Relaxed structures from a DFT study of interstitial H in amorphous In-Ga-Zn oxide (In:Ga:Zn = 2:1:3)

They can include metastable forms and reference structures, such as a clean host or a free molecule. Learned potentials proposed many of the starting structures, and made any amorphous part.

A periodic cell (Ga12In24O90Zn36), relaxed in r2SCAN:
162
Lattice="12.6289 0 0 0 12.6289 0 0 0 12.6289" pbc="T T T"
O 4.801 0.77 0.199
O 10.26 4.878 0.503
Zn 4.198 5.559 0.529
Zn 11.814 11.906 0.469
O 5.7 4.253 0.558
O 0.221 6.965 0.735
O 8.696 10.455 0.693
O 0.56 3.701 0.787
O 7.556 7.2 0.803
O 0.639 0.524 0.912
In 6.678 11.343 1.039
Zn 9.113 1.358 1.117
Zn 11.799 8.696 1.111
Zn 8.904 5.921 1.574
Zn 1.418 2.226 1.729
In 1.408 5.539 1.812
O 1.88 10.12 1.814
In 11.418 3.695 1.904
Zn 4.468 1.009 2.032
Zn 1.69 12.027 2.091
O 8.132 0.026 2.231
O 6.114 2.194 2.216
In 5.945 7.89 2.222
O 10.917 11.781 2.209
O 4.896 6.112 2.279
Ga 6.093 4.13 2.409
Ga 9.236 11.114 2.371
O 6.868 9.729 2.531
O 10.003 2.327 2.658
O 5.484 12.065 2.706
O 2.743 1.176 2.762
O 7.808 4.722 2.856
O 9.652 6.867 3.043
O 11.781 8.83 3.006
O 2.527 4.165 3.09
O 12.368 5.124 3.124
Ga 2.454 8.892 3.085
O 4.283 9.063 3.122
O 0.091 2.386 3.202
O 2.212 7.055 3.177
In 11.503 0.742 3.401
Zn 11.556 6.833 3.366
O 0.581 12.084 3.707
In 6.757 0.834 3.815
Ga 4.913 10.684 3.779
Zn 8.973 3.425 3.97
O 5.087 4.085 3.999
O 9.141 10.339 4.009
Zn 3.74 2.677 4.104
In 3.752 5.781 4.135
O 6.577 7.608 4.217
Zn 12.606 10.296 4.151
Ga 7.6 9.259 4.291
In 8.262 6.264 4.525
O 3.395 11.416 4.533
In 0.946 3.873 4.564
Zn 10.493 8.695 4.618
O 1.587 9.278 4.706
In 2.086 0.434 4.776
O 4.93 1.314 4.989
O 7.58 2.485 5.011
O 6.108 10.131 5.149
O 10.899 0.428 5.346
O 9.601 4.725 5.322
O 11.873 6.952 5.332
O 8.817 8.164 5.405
O 7.772 12.436 5.45
O 2.257 2.385 5.498
Zn 6.083 3.75 5.629
O 2.065 5.449 5.605
In 1.283 7.41 5.654
O 11.46 10.008 5.728
Zn 9.941 11.343 5.693
O 12.014 3.396 5.844
Zn 5.192 8.343 5.831
O 7.134 5.301 6.019
Zn 11.335 5.234 6.063
O 4.541 6.277 6.081
In 2.708 10.557 6.323
Ga 8.044 1.348 6.428
Ga 11.344 1.815 6.495
O 1.394 12.165 6.542
O 3.469 8.7 6.604
In 6.812 11.12 6.94
In 4.691 1.222 7.069
O 9.609 1.989 7.101
Zn 8.637 4.595 7.053
Zn 6.277 6.575 7.146
O 5.014 3.412 7.217
O 8.925 10.534 7.16
Zn 8.743 8.476 7.336
O 4.682 11.589 7.304
O 6.664 8.566 7.374
Zn 11.929 9.223 7.45
Zn 1.668 2.415 7.453
In 3.444 4.994 7.537
O 0.855 7.963 7.637
O 6.766 0.925 7.757
O 12.484 1.662 7.975
O 8.685 6.454 7.987
O 1.505 4.228 8.149
O 11.543 5.334 8.078
O 3.066 1.397 8.365
Zn 2.816 8.514 8.473
In 0.672 12.166 8.533
O 8.08 3.614 8.589
O 10.545 8.312 8.625
O 2.286 10.609 8.601
Ga 10.325 6.502 8.817
O 11.889 10.651 8.832
O 5.88 6.016 8.914
In 0.79 6.184 8.925
Zn 9.14 2.106 8.965
O 2.872 6.641 8.981
Ga 4.047 11.018 8.982
Zn 9.291 11.023 8.978
Zn 12.197 3.58 9.087
O 7.105 11 9.073
In 6.113 3.877 9.192
Zn 6.443 9.114 9.27
O 4.509 9.306 9.591
O 9.416 0.319 9.705
O 4.055 4.217 9.658
Zn 7.672 6.416 9.714
In 6.669 0.232 9.902
Zn 3.627 2.327 10.004
O 10.648 2.773 10.214
Zn 4.314 6.105 10.177
O 4.61 12.279 10.157
O 0.026 0.316 10.435
O 5.864 2.135 10.398
O 9.94 5.872 10.51
O 0.126 7.54 10.515
In 11.525 9.319 10.479
Ga 10.959 0.959 10.641
O 0.167 4.827 10.595
O 7.4 8.113 10.599
O 9.623 10.24 10.731
O 7.363 4.854 10.917
In 9.237 4.022 11.345
O 2.43 2.296 11.476
Zn 4.552 8.806 11.547
Zn 1.512 3.927 11.647
Zn 1.426 0.727 11.733
Zn 9.037 11.795 11.741
In 11.543 6.187 11.849
O 4.928 6.891 11.829
Zn 1.608 7.181 11.853
O 2.631 8.739 11.876
Ga 4.276 11.912 11.921
O 7.261 12.55 11.934
O 2.467 11.688 12.026
In 8.635 8.7 12.113
Zn 6.628 5.976 12.245
O 10.591 8.095 12.302
O 10.423 0.464 12.366
O 12.484 10.165 12.384
In 6.284 2.256 12.492
O 8.33 2.598 12.541
O 2.432 5.521 12.528
O 5.167 10.399 12.534
Ga 1.722 10.107 12.574

A periodic cell (Ga12HIn24O90Zn36, charge -1), relaxed in r2SCAN:
163
Lattice="12.6289 0 0 0 12.6289 0 0 0 12.6289" pbc="T T T"
O 4.575 1.019 0.131
O 8.329 2.714 0.141
O 10.317 4.902 0.523
Zn 4.252 5.529 0.46
Zn 11.788 11.93 0.468
O 5.763 4.263 0.572
O 0.221 6.977 0.742
O 7.554 7.168 0.749
O 0.607 3.717 0.849
O 8.67 10.377 0.752
O 0.649 0.566 0.873
Zn 11.795 8.725 1.113
In 6.657 11.308 1.113
Zn 9.071 1.324 1.181
Zn 8.912 5.932 1.552
Zn 1.419 2.227 1.786
In 1.415 5.598 1.846
O 1.954 10.189 1.769
In 11.421 3.716 1.94
Zn 4.52 1.033 2.035
Zn 1.711 12.074 2.063
O 4.855 6.175 2.207
In 5.952 7.902 2.194
O 10.944 11.754 2.236
O 6.161 2.167 2.262
O 8.158 12.622 2.323
Ga 6.164 4.079 2.411
Ga 9.261 11.087 2.398
O 6.788 9.763 2.582
O 10.035 2.313 2.68
O 2.772 1.194 2.76
O 7.861 4.712 2.829
O 5.487 12.105 2.753
O 9.686 6.928 2.965
O 11.79 8.895 3.001
O 2.543 4.226 3.107
O 12.371 5.157 3.143
Ga 2.446 8.957 3.08
O 0.087 2.418 3.225
O 2.199 7.117 3.165
O 4.276 9.058 3.17
Zn 11.573 6.897 3.349
In 11.501 0.754 3.405
O 0.603 12.12 3.667
Ga 4.942 10.674 3.794
In 6.822 0.835 3.917
Zn 8.982 3.4 3.974
O 5.129 4.13 3.992
In 3.787 5.854 4.04
O 9.121 10.329 4.041
Zn 3.781 2.717 4.113
O 6.688 7.584 4.111
Zn 12.578 10.364 4.185
Ga 7.609 9.232 4.332
In 8.334 6.268 4.452
In 0.938 3.921 4.554
O 3.434 11.434 4.567
Zn 10.52 8.734 4.678
O 1.576 9.352 4.688
In 2.102 0.433 4.765
O 4.956 1.374 5.035
O 7.621 2.51 5.077
O 9.714 4.754 5.189
O 6.121 10.117 5.204
O 11.907 7.027 5.29
O 10.982 0.448 5.351
O 2.255 2.413 5.421
O 8.848 8.134 5.433
O 2.067 5.528 5.606
O 7.852 12.545 5.568
Zn 6.097 3.735 5.682
In 1.29 7.519 5.706
Zn 9.862 11.454 5.743
O 11.433 10.082 5.763
O 7.196 5.299 5.936
O 4.611 6.408 5.933
O 12.118 3.385 5.977
Zn 5.14 8.442 5.984
Zn 11.372 5.28 6.076
In 2.705 10.597 6.366
O 1.351 12.17 6.517
Ga 11.342 1.795 6.57
O 3.361 8.69 6.641
Ga 7.957 1.531 6.698
Zn 8.72 4.678 6.984
In 6.799 11.236 6.964
In 4.594 1.201 7.094
Zn 6.356 6.535 7.081
O 4.86 3.482 7.229
O 8.88 10.51 7.168
Zn 1.549 2.499 7.278
In 3.484 5.197 7.3
Zn 8.723 8.492 7.349
O 4.591 11.532 7.293
O 9.699 1.527 7.354
O 6.621 8.472 7.398
Zn 11.903 9.234 7.471
O 0.883 8.052 7.698
O 6.581 0.736 7.751
O 7.698 3.188 7.906
H 10.1 4.219 7.924
O 11.721 5.712 7.939
O 8.674 6.473 8.002
O 12.537 1.648 8.052
O 2.919 1.401 8.274
O 1.881 4.169 8.262
Zn 2.732 8.566 8.549
In 0.638 12.183 8.544
Zn 9.504 2.889 8.69
O 10.487 8.36 8.668
O 2.263 10.697 8.674
O 5.802 5.85 8.793
Ga 10.351 6.522 8.807
In 0.839 6.104 8.95
O 2.915 6.619 8.939
O 11.878 10.646 8.85
Zn 9.233 10.914 9.01
Ga 4.044 11.072 9.032
O 7.057 10.907 9.085
In 6.075 3.736 9.178
Zn 6.378 9.079 9.267
Zn 3.046 2.838 9.566
Zn 7.594 6.406 9.633
O 4.448 9.321 9.602
Zn 12.543 2.965 9.711
O 9.14 0.106 9.868
In 6.862 0.197 9.913
O 4.722 12.337 10.141
Zn 4.312 6.016 10.152
O 10.549 2.682 10.337
O 4.272 4.062 10.294
O 12.388 0.256 10.441
O 6.504 2.139 10.42
O 9.973 5.825 10.49
O 0.163 7.534 10.525
In 11.529 9.317 10.485
Ga 10.652 0.823 10.641
O 0.133 4.798 10.578
O 7.347 8.058 10.591
O 1.56 2.405 10.788
O 7.419 4.826 10.792
O 9.588 10.156 10.785
In 9.233 4.017 11.47
Zn 1.265 0.712 11.637
Zn 4.551 8.847 11.564
Zn 1.518 4.048 11.766
In 11.557 6.199 11.82
O 4.934 6.904 11.774
Zn 8.937 11.705 11.813
Zn 1.605 7.245 11.893
O 2.63 8.791 11.868
O 2.449 11.778 11.9
Ga 4.288 12.055 11.892
Zn 6.636 5.957 12.146
In 8.638 8.645 12.087
O 7.169 12.559 12.109
O 10.608 8.08 12.308
O 10.31 0.41 12.443
O 12.498 10.193 12.384
In 6.31 2.246 12.472
Ga 1.746 10.195 12.531
O 2.444 5.565 12.556
O 5.076 10.492 12.565

A periodic cell (Ga12HIn24O90Zn36, charge -1), relaxed in HSE06:
163
Lattice="12.6289 0 0 0 12.6289 0 0 0 12.6289" pbc="T T T"
O 4.595 1.013 0.133
O 8.316 2.701 0.129
O 10.314 4.893 0.522
Zn 4.251 5.556 0.474
Zn 11.785 11.936 0.477
O 5.75 4.259 0.586
O 0.199 6.95 0.74
O 7.554 7.176 0.752
O 8.675 10.378 0.754
O 0.666 0.548 0.86
O 0.601 3.704 0.858
Zn 11.8 8.716 1.103
In 6.658 11.3 1.118
Zn 9.07 1.327 1.185
Zn 8.903 5.932 1.56
Zn 1.407 2.203 1.791
In 1.404 5.588 1.847
O 1.958 10.184 1.776
In 11.424 3.71 1.933
Zn 4.529 1.016 2.033
Zn 1.706 12.067 2.076
O 4.86 6.198 2.219
In 5.967 7.904 2.222
O 10.922 11.792 2.234
O 6.156 2.165 2.277
O 8.144 12.625 2.321
Ga 6.157 4.07 2.417
Ga 9.251 11.1 2.397
O 6.817 9.749 2.57
O 10.038 2.33 2.679
O 2.781 1.19 2.77
O 7.842 4.722 2.837
O 5.498 12.096 2.763
O 9.671 6.92 2.977
O 11.779 8.887 2.996
O 2.524 4.234 3.113
O 12.366 5.141 3.134
O 2.217 7.109 3.131
Ga 2.463 8.947 3.076
O 0.076 2.404 3.22
O 4.288 9.08 3.175
Zn 11.559 6.88 3.343
In 11.489 0.758 3.421
O 0.589 12.116 3.671
Ga 4.929 10.693 3.816
In 6.817 0.843 3.924
Zn 8.972 3.422 3.978
O 5.106 4.128 3.981
In 3.772 5.845 4.03
O 9.125 10.349 4.041
Zn 3.772 2.703 4.118
O 6.676 7.61 4.143
Zn 12.597 10.341 4.195
Ga 7.613 9.257 4.331
In 0.928 3.908 4.543
In 8.322 6.287 4.462
O 3.424 11.449 4.583
Zn 10.523 8.737 4.667
O 1.591 9.321 4.684
In 2.077 0.423 4.768
O 4.965 1.381 5.046
O 7.619 2.515 5.078
O 9.696 4.777 5.194
O 6.133 10.147 5.2
O 11.902 7.02 5.277
O 10.983 0.447 5.357
O 2.232 2.397 5.405
O 8.847 8.151 5.417
O 2.041 5.529 5.592
O 7.832 12.565 5.573
Zn 6.091 3.749 5.668
In 1.264 7.507 5.697
O 11.443 10.067 5.769
Zn 9.877 11.436 5.751
O 12.103 3.382 5.948
O 7.182 5.317 5.926
O 4.576 6.394 5.926
Zn 5.166 8.441 5.953
Zn 11.365 5.275 6.081
In 2.728 10.613 6.384
O 1.353 12.158 6.518
Ga 11.343 1.799 6.567
O 3.405 8.73 6.638
Ga 7.957 1.546 6.698
Zn 8.703 4.695 6.984
In 6.803 11.262 6.962
In 4.617 1.212 7.093
Zn 6.315 6.516 7.09
O 4.858 3.502 7.224
O 8.867 10.512 7.172
O 9.698 1.545 7.342
Zn 1.565 2.477 7.276
In 3.452 5.178 7.271
Zn 8.704 8.483 7.333
O 4.61 11.55 7.298
O 6.615 8.45 7.395
Zn 11.916 9.223 7.487
O 0.91 8.043 7.68
O 6.588 0.755 7.761
O 7.699 3.202 7.911
H 10.124 4.237 7.92
O 11.739 5.735 7.936
O 12.545 1.639 8.032
O 8.691 6.483 8.005
O 1.874 4.161 8.249
O 2.953 1.411 8.257
Zn 2.768 8.548 8.518
In 0.635 12.169 8.534
Zn 9.514 2.906 8.68
O 10.503 8.357 8.682
O 2.281 10.723 8.663
O 5.842 5.844 8.819
Ga 10.364 6.521 8.807
O 2.919 6.595 8.916
O 11.922 10.623 8.873
In 0.845 6.102 8.954
Zn 9.194 10.906 9.025
Ga 4.057 11.077 9.029
O 7.044 10.919 9.073
In 6.083 3.737 9.179
Zn 6.378 9.077 9.258
Zn 3.044 2.842 9.561
Zn 7.621 6.407 9.644
O 4.449 9.327 9.605
Zn 12.548 2.949 9.722
O 9.133 0.102 9.871
In 6.858 0.202 9.921
Zn 4.325 6.004 10.134
O 4.732 12.326 10.149
O 10.538 2.679 10.34
O 4.287 4.055 10.275
O 12.387 0.284 10.412
O 6.49 2.139 10.424
O 9.989 5.803 10.48
O 0.161 7.527 10.527
In 11.523 9.306 10.487
Ga 10.644 0.821 10.635
O 0.139 4.802 10.577
O 7.364 8.069 10.593
O 1.57 2.407 10.793
O 7.441 4.83 10.815
O 9.594 10.152 10.79
In 9.236 4.01 11.483
Zn 1.269 0.697 11.62
Zn 4.531 8.848 11.565
Zn 1.502 4.049 11.777
In 11.549 6.196 11.811
O 4.928 6.899 11.765
Zn 8.934 11.704 11.815
Zn 1.591 7.241 11.91
O 2.619 8.785 11.894
O 2.464 11.77 11.9
Ga 4.302 12.05 11.896
Zn 6.63 5.967 12.148
In 8.64 8.65 12.093
O 7.16 12.532 12.103
O 10.601 8.074 12.298
O 10.311 0.407 12.431
O 12.502 10.192 12.389
In 6.299 2.263 12.466
Ga 1.747 10.2 12.539
O 2.438 5.561 12.579
O 5.078 10.492 12.577

A periodic cell (Ga12HIn24O90Zn36, charge +1), relaxed in r2SCAN:
163
Lattice="12.6289 0 0 0 12.6289 0 0 0 12.6289" pbc="T T T"
O 4.615 1.009 0.129
O 8.367 2.727 0.066
Zn 4.34 5.466 0.429
O 10.309 4.905 0.514
Zn 11.874 11.915 0.519
O 5.717 4.163 0.669
O 0.294 6.96 0.689
O 0.63 3.671 0.806
O 7.618 7.22 0.829
O 8.715 10.385 0.783
O 0.749 0.531 0.9
Zn 11.94 8.707 1.125
In 6.712 11.311 1.119
Zn 9.071 1.367 1.187
Zn 8.909 5.865 1.588
Zn 1.474 2.215 1.804
In 1.417 5.554 1.792
O 2.102 10.142 1.817
In 11.429 3.652 1.861
Zn 4.544 1.006 2.02
Zn 1.77 12.037 2.114
O 4.728 6.253 2.184
In 5.973 7.848 2.166
O 6.248 2.068 2.271
O 11.028 11.724 2.281
O 8.208 12.601 2.322
Ga 6.208 3.964 2.44
Ga 9.336 11.098 2.407
O 6.722 9.741 2.589
O 10.043 2.299 2.707
O 2.826 1.165 2.822
O 5.499 12.075 2.753
O 7.869 4.675 2.886
O 2.487 4.149 3.05
O 9.631 6.912 3.02
O 11.909 8.798 3.023
O 12.355 5.103 3.086
O 0.095 2.371 3.19
O 2.088 7.076 3.237
Ga 2.475 8.894 3.152
Zn 11.53 6.811 3.273
In 11.541 0.723 3.459
O 4.297 8.926 3.464
O 0.657 12.054 3.722
Ga 5.024 10.634 3.808
In 6.836 0.757 3.898
O 5.083 4.029 3.933
Zn 9.018 3.379 4.012
In 3.709 5.717 3.97
O 9.179 10.266 4.007
Zn 3.732 2.62 4.087
O 6.664 7.557 4.117
Zn 0.045 10.279 4.218
Ga 7.646 9.218 4.317
In 0.907 3.864 4.533
In 8.289 6.249 4.521
Zn 10.514 8.634 4.64
O 3.546 11.419 4.636
O 1.701 9.272 4.834
In 2.133 0.344 4.856
O 5.056 1.465 5.138
O 7.675 2.413 5.07
O 6.171 10.033 5.209
O 11.755 6.91 5.258
O 10.993 0.413 5.412
O 2.223 2.35 5.419
O 9.521 4.717 5.38
Zn 5.077 8.173 5.358
In 1.135 7.341 5.518
O 8.812 8.133 5.454
O 7.817 12.36 5.529
Zn 6.003 3.444 5.615
O 2.048 5.435 5.591
O 11.483 9.967 5.718
Zn 9.99 11.34 5.715
O 4.611 6.302 5.792
O 12.041 3.379 5.895
O 6.942 5.204 5.863
H 6.118 5.753 5.989
Zn 11.266 5.203 6.104
In 2.917 10.485 6.403
Ga 8.084 1.284 6.518
Ga 11.37 1.809 6.59
O 1.486 12.014 6.601
O 3.792 8.669 6.866
Zn 8.469 4.694 7.04
In 6.896 10.987 7.033
In 4.723 1.161 7.204
O 9.658 1.849 7.231
O 9.067 10.557 7.216
Zn 1.635 2.48 7.3
O 4.968 3.488 7.344
In 3.592 5.231 7.325
Zn 8.8 8.492 7.387
O 4.756 11.538 7.379
O 0.808 7.906 7.529
Zn 11.883 9.189 7.451
O 6.864 8.862 7.716
O 6.768 0.947 7.794
O 8.717 6.461 7.936
O 12.585 1.628 8.031
O 11.585 5.447 8.008
Zn 5.172 7.962 8.082
O 1.957 4.184 8.228
O 2.985 1.379 8.293
O 8.01 3.64 8.508
Zn 2.368 8.563 8.55
In 0.712 12.15 8.561
O 5.563 6.155 8.725
O 10.537 8.312 8.688
O 2.392 10.526 8.718
Ga 10.332 6.483 8.834
O 11.951 10.605 8.839
In 0.788 6.003 8.873
Zn 9.165 2.242 9.04
O 2.833 6.702 8.961
Zn 9.463 11.097 9.009
Ga 4.174 10.953 9.069
O 7.33 11.129 9.179
In 6.074 3.873 9.262
Zn 7.45 6.458 9.37
Zn 3.085 2.838 9.569
Zn 12.537 2.998 9.705
O 4.82 9.304 9.671
Zn 6.848 9.386 9.673
O 9.323 0.359 9.8
In 6.851 0.297 9.961
Zn 4.18 6.071 10.238
O 4.766 12.289 10.15
O 4.249 4.136 10.293
O 10.632 2.724 10.375
O 0.212 7.518 10.449
O 12.497 0.183 10.475
O 6.45 2.205 10.454
O 9.994 5.849 10.527
In 11.584 9.293 10.5
O 0.193 4.799 10.576
O 7.501 7.966 10.724
Ga 10.837 0.894 10.771
O 1.585 2.392 10.757
O 7.32 5.016 10.787
O 9.666 10.238 10.791
In 9.156 4.101 11.377
Zn 4.558 8.884 11.61
Zn 1.364 0.714 11.659
Zn 1.584 4.028 11.746
In 11.607 6.166 11.811
O 4.898 6.969 11.82
Zn 1.667 7.214 11.815
O 2.63 8.815 11.758
Zn 9.004 11.734 11.843
O 2.505 11.755 11.919
Ga 4.325 12.048 11.907
Zn 6.728 6.38 11.954
O 7.254 12.573 12.112
In 8.789 8.657 12.194
O 10.736 8.102 12.299
O 12.57 10.184 12.439
O 10.382 0.403 12.503
In 6.326 2.274 12.508
O 2.505 5.547 12.528
Ga 1.809 10.18 12.566
O 5.124 10.5 12.598

A periodic cell (Ga12HIn24O90Zn36, charge +1), relaxed in HSE06:
163
Lattice="12.6289 0 0 0 12.6289 0 0 0 12.6289" pbc="T T T"
O 4.636 1 0.129
O 8.349 2.722 0.057
Zn 4.34 5.487 0.439
O 10.307 4.896 0.512
Zn 11.867 11.922 0.53
O 5.68 4.142 0.694
O 0.269 6.933 0.692
O 0.623 3.66 0.816
O 7.626 7.229 0.83
O 8.716 10.386 0.793
O 0.761 0.515 0.889
Zn 11.945 8.7 1.115
In 6.71 11.306 1.122
Zn 9.065 1.377 1.193
Zn 8.902 5.858 1.594
Zn 1.461 2.193 1.809
In 1.407 5.543 1.793
O 2.095 10.137 1.827
In 11.431 3.653 1.859
Zn 4.552 0.992 2.017
Zn 1.765 12.033 2.129
O 4.734 6.276 2.192
In 6.001 7.838 2.178
O 6.24 2.063 2.294
O 11.007 11.759 2.287
O 8.191 12.605 2.323
Ga 6.199 3.95 2.45
Ga 9.325 11.115 2.414
O 6.726 9.731 2.582
O 10.048 2.317 2.704
O 2.833 1.156 2.824
O 5.506 12.063 2.761
O 7.851 4.676 2.889
O 9.633 6.891 3.026
O 11.898 8.794 3.017
O 2.474 4.153 3.055
O 12.355 5.088 3.08
Ga 2.484 8.883 3.15
O 0.084 2.363 3.187
O 2.092 7.069 3.219
Zn 11.533 6.8 3.268
In 11.536 0.728 3.472
O 4.301 8.931 3.467
O 0.649 12.053 3.733
Ga 5.024 10.633 3.814
In 6.819 0.758 3.907
O 5.064 4.028 3.931
Zn 9.002 3.387 4.016
In 3.7 5.711 3.956
O 9.173 10.28 4.009
Zn 3.718 2.613 4.095
O 6.68 7.562 4.119
Zn 0.062 10.26 4.226
Ga 7.648 9.225 4.315
In 0.9 3.854 4.525
In 8.295 6.256 4.521
Zn 10.518 8.636 4.628
O 3.546 11.419 4.645
O 1.713 9.248 4.833
In 2.128 0.331 4.857
O 5.047 1.47 5.148
O 7.665 2.411 5.071
O 11.765 6.905 5.245
O 6.174 10.03 5.203
Zn 5.066 8.168 5.338
O 10.988 0.416 5.412
O 2.197 2.329 5.405
O 9.508 4.729 5.387
O 8.816 8.14 5.444
In 1.131 7.328 5.51
O 7.76 12.372 5.549
Zn 5.995 3.457 5.61
O 2.034 5.431 5.576
O 11.493 9.952 5.723
Zn 10.017 11.324 5.729
O 6.934 5.223 5.848
O 4.585 6.3 5.776
O 12.028 3.376 5.875
H 6.109 5.761 5.971
Zn 11.262 5.203 6.104
In 2.941 10.495 6.41
Ga 8.064 1.29 6.523
Ga 11.362 1.814 6.586
O 1.506 12.008 6.607
O 3.819 8.689 6.868
Zn 8.446 4.722 7.045
In 6.896 10.971 7.026
In 4.742 1.169 7.202
O 9.649 1.843 7.221
O 9.065 10.57 7.22
Zn 1.643 2.466 7.297
O 4.967 3.52 7.341
In 3.577 5.222 7.302
Zn 8.806 8.492 7.378
O 4.777 11.548 7.382
O 0.824 7.885 7.514
Zn 11.903 9.173 7.46
O 6.877 8.873 7.723
O 6.761 1.006 7.817
O 8.734 6.472 7.946
O 12.587 1.616 8.008
O 11.603 5.47 8.003
Zn 5.193 7.961 8.084
O 1.955 4.183 8.213
O 3.017 1.397 8.276
O 8.013 3.663 8.52
Zn 2.387 8.55 8.511
In 0.701 12.138 8.545
O 5.599 6.168 8.737
O 10.547 8.312 8.693
O 2.416 10.521 8.697
Ga 10.348 6.486 8.838
In 0.799 5.997 8.876
O 2.845 6.682 8.934
O 12.01 10.573 8.855
Zn 9.165 2.248 9.028
Zn 9.419 11.108 9.022
Ga 4.188 10.951 9.063
O 7.312 11.151 9.166
In 6.084 3.874 9.261
Zn 7.476 6.456 9.389
Zn 3.085 2.849 9.562
Zn 12.542 2.986 9.723
O 4.829 9.308 9.677
Zn 6.848 9.399 9.674
O 9.32 0.365 9.799
In 6.833 0.304 9.97
Zn 4.205 6.066 10.216
O 4.765 12.28 10.155
O 4.268 4.135 10.277
O 12.496 0.211 10.443
O 10.623 2.722 10.376
O 6.447 2.209 10.459
O 10.008 5.829 10.52
O 0.206 7.509 10.452
In 11.579 9.283 10.495
O 0.198 4.803 10.575
O 7.522 7.99 10.736
Ga 10.829 0.893 10.764
O 1.596 2.397 10.762
O 7.333 5.021 10.81
O 9.674 10.24 10.792
In 9.156 4.1 11.389
Zn 1.363 0.701 11.643
Zn 4.537 8.885 11.609
Zn 1.568 4.03 11.759
In 11.6 6.163 11.804
O 4.895 6.967 11.813
Zn 1.65 7.212 11.833
O 2.619 8.808 11.793
Zn 9.002 11.734 11.848
Zn 6.732 6.421 11.938
O 2.515 11.749 11.921
Ga 4.334 12.041 11.91
O 7.244 12.54 12.101
In 8.799 8.67 12.206
O 10.733 8.101 12.284
O 12.571 10.187 12.446
O 10.381 0.402 12.492
In 6.31 2.298 12.501
O 2.497 5.545 12.549
Ga 1.806 10.188 12.576
O 5.127 10.499 12.604

A periodic cell (Ga12HIn24O90Zn36, charge +1), relaxed in r2SCAN:
163
Lattice="12.6289 0 0 0 12.6289 0 0 0 12.6289" pbc="T T T"
O 4.596 1.025 0.077
O 8.304 2.707 0.115
O 10.246 4.905 0.465
Zn 4.181 5.529 0.513
Zn 11.806 11.929 0.498
O 5.71 4.287 0.587
O 0.193 6.969 0.651
O 0.556 3.689 0.773
O 7.527 7.211 0.809
O 8.688 10.386 0.771
O 0.668 0.55 0.85
Zn 11.828 8.715 1.078
In 6.646 11.301 1.095
Zn 9.044 1.34 1.18
Zn 8.854 5.886 1.565
Zn 1.413 2.23 1.751
In 11.368 3.663 1.85
In 1.341 5.569 1.762
O 1.929 10.161 1.774
Zn 4.455 1.023 1.965
Zn 1.688 12.06 2.075
In 5.936 7.873 2.225
O 6.062 2.208 2.256
O 4.87 6.102 2.27
O 10.942 11.798 2.25
O 8.103 12.627 2.28
Ga 6.051 4.146 2.444
Ga 9.259 11.139 2.402
O 6.788 9.758 2.589
O 9.988 2.307 2.692
O 5.419 12.078 2.698
O 2.742 1.162 2.752
O 7.772 4.73 2.877
O 2.489 4.173 2.985
O 9.582 6.91 2.994
O 11.846 8.822 2.985
O 0.04 2.392 3.147
O 12.299 5.119 3.063
O 2.115 7.088 3.105
Ga 2.452 8.915 3.062
O 4.28 9.011 3.115
Zn 11.479 6.834 3.228
In 11.514 0.737 3.474
O 0.622 12.08 3.715
In 6.685 0.839 3.836
Ga 4.968 10.619 3.764
Zn 8.907 3.389 3.933
In 3.649 5.795 4.027
O 9.196 10.323 4.018
Zn 3.729 2.674 4.095
O 5.034 4.113 4.052
O 6.647 7.621 4.183
Zn 0.035 10.289 4.17
Ga 7.663 9.274 4.292
In 0.903 3.855 4.47
In 8.269 6.261 4.528
Zn 10.528 8.666 4.628
O 3.439 11.307 4.564
In 2.195 0.367 4.788
O 1.674 9.215 4.771
O 4.845 1.283 5.021
O 7.521 2.511 5.042
O 11.698 6.937 5.224
O 6.163 10.109 5.183
O 9.558 4.68 5.294
O 10.943 0.437 5.425
O 2.198 2.371 5.386
O 8.835 8.161 5.43
O 7.777 12.46 5.395
O 1.963 5.434 5.51
In 1.067 7.325 5.511
Zn 6.05 3.76 5.685
O 11.51 9.979 5.723
Zn 10.02 11.34 5.718
Zn 5.527 8.236 5.842
O 12.073 3.374 5.883
O 4.348 6.569 5.874
Zn 11.293 5.183 6.008
O 7.057 5.362 6.025
Ga 8.045 1.347 6.417
In 2.733 10.499 6.368
H 3.527 7.931 6.515
O 1.4 12.092 6.523
Ga 11.334 1.841 6.582
O 3.784 8.795 6.912
In 6.81 11.213 6.93
Zn 8.607 4.527 6.989
In 4.661 1.213 7.119
O 8.93 10.62 7.148
O 9.589 1.986 7.151
Zn 1.596 2.541 7.264
O 4.978 3.408 7.296
Zn 8.843 8.582 7.335
O 4.66 11.581 7.303
In 3.673 5.256 7.423
Zn 6.648 6.576 7.436
O 6.779 8.522 7.445
Zn 12.019 9.193 7.448
O 0.954 7.938 7.525
O 6.752 0.858 7.706
O 11.632 5.481 7.914
O 12.538 1.673 8.026
O 8.662 6.413 8.002
O 1.995 4.232 8.205
O 2.929 1.404 8.254
O 8.027 3.674 8.542
O 10.504 8.34 8.55
In 0.69 12.18 8.519
O 2.328 10.605 8.635
O 5.435 5.813 8.678
Ga 10.39 6.512 8.712
In 0.813 6.054 8.849
Zn 2.711 8.597 8.779
O 11.979 10.592 8.81
Zn 9.026 2.153 9.008
Zn 9.217 10.996 9
Ga 4.1 11.054 9.013
O 2.811 6.702 9.141
O 7.094 10.95 9.061
In 6.076 3.821 9.285
Zn 6.433 9.098 9.309
Zn 3.062 2.812 9.576
O 9.227 0.302 9.71
Zn 12.471 2.995 9.674
O 4.538 9.362 9.677
In 6.793 0.177 9.938
Zn 7.978 6.405 9.858
O 4.689 12.367 10.12
O 10.562 2.664 10.328
Zn 4.208 5.993 10.294
O 12.44 0.174 10.425
O 6.575 2.143 10.419
O 4.257 4.022 10.398
O 9.919 5.84 10.41
O 0.078 7.529 10.417
O 0.102 4.814 10.523
In 11.53 9.346 10.472
O 7.412 8.066 10.61
Ga 10.761 0.824 10.688
O 1.514 2.405 10.725
O 9.608 10.243 10.742
O 7.344 4.916 10.903
In 9.187 3.977 11.384
Zn 1.29 0.723 11.62
Zn 4.511 8.865 11.613
Zn 1.49 4.045 11.705
O 2.559 8.811 11.746
In 11.509 6.199 11.764
Zn 1.566 7.231 11.765
O 4.886 6.946 11.86
Zn 8.964 11.7 11.855
O 2.443 11.768 11.887
Ga 4.268 12.049 11.877
O 7.2 12.487 12.045
In 8.632 8.676 12.147
Zn 6.569 6.016 12.235
O 10.594 8.103 12.264
O 10.318 0.397 12.439
O 12.481 10.193 12.388
In 6.266 2.327 12.471
O 2.413 5.568 12.493
Ga 1.729 10.192 12.526
O 5.05 10.505 12.58
